Relaxed crystal structures

La2BiH3 (C2/m), relaxed in HSE06:
{"group": "C2/m", "cell": {"a": 15.977, "b": 4.182, "c": 7.581, "beta": 114.82}, "sites": [["La", "4i", 0.028, 0, 0.2663], ["La", "4i", 0.2978, 0, 0.3159], ["Bi", "4i", 0.3672, 0, 0.9508], ["H", "4i", 0.095, 0, 0.6203], ["H", "4i", 0.1923, 0, 0.4762], ["H", "4i", 0.4378, 0, 0.586]]}

La2PdPtBi2 (P-4m2), relaxed in HSE06:
{"group": "P-4m2", "cell": {"a": 4.883, "c": 6.91}, "sites": [["Pd", "1a", 0, 0, 0], ["Pt", "1c", 0.5, 0.5, 0.5], ["Bi", "2g", 0, 0.5, 0.2503], ["La", "2g", 0, 0.5, 0.7489]]}

La2PdPtBi2 (I-42d), relaxed in HSE06:
{"group": "I-42d", "cell": {"a": 6.906, "c": 13.809}, "sites": [["Pd", "4a", 0, 0, 0], ["Pt", "4b", 0, 0, 0.5], ["Bi", "8d", 0.2521, 0.25, 0.125], ["La", "8d", 0.7508, 0.25, 0.125]]}

La2PdPtBi2 (I-42d), relaxed in r2SCANh:
{"group": "I-42d", "cell": {"a": 6.915, "c": 13.827}, "sites": [["Pd", "4a", 0, 0, 0], ["Pt", "4b", 0, 0, 0.5], ["Bi", "8d", 0.2516, 0.25, 0.125], ["La", "8d", 0.7504, 0.25, 0.125]]}

La2PdPtBi2 (P3m1), relaxed in HSE06:
{"group": "P3m1", "cell": {"a": 4.743, "c": 8.032}, "sites": [["La", "1a", 0, 0, 0], ["La", "1a", 0, 0, 0.5021], ["Pd", "1b", "1/3", "2/3", 0.3172], ["Bi", "1c", "2/3", "1/3", 0.2326], ["Pt", "1c", "2/3", "1/3", 0.8126], ["Bi", "1b", "1/3", "2/3", 0.7303]]}

La2PdPtBi2 (R3m), relaxed in HSE06:
{"group": "R3m", "cell": {"a": 4.883, "c": 23.947}, "sites": [["Pd", "3a", 0, 0, 0], ["Pt", "3a", 0, 0, 0.497], ["Bi", "3a", 0, 0, 0.1241], ["Bi", "3a", 0, 0, 0.6236], ["La", "3a", 0, 0, 0.3734], ["La", "3a", 0, 0, 0.8742]]}
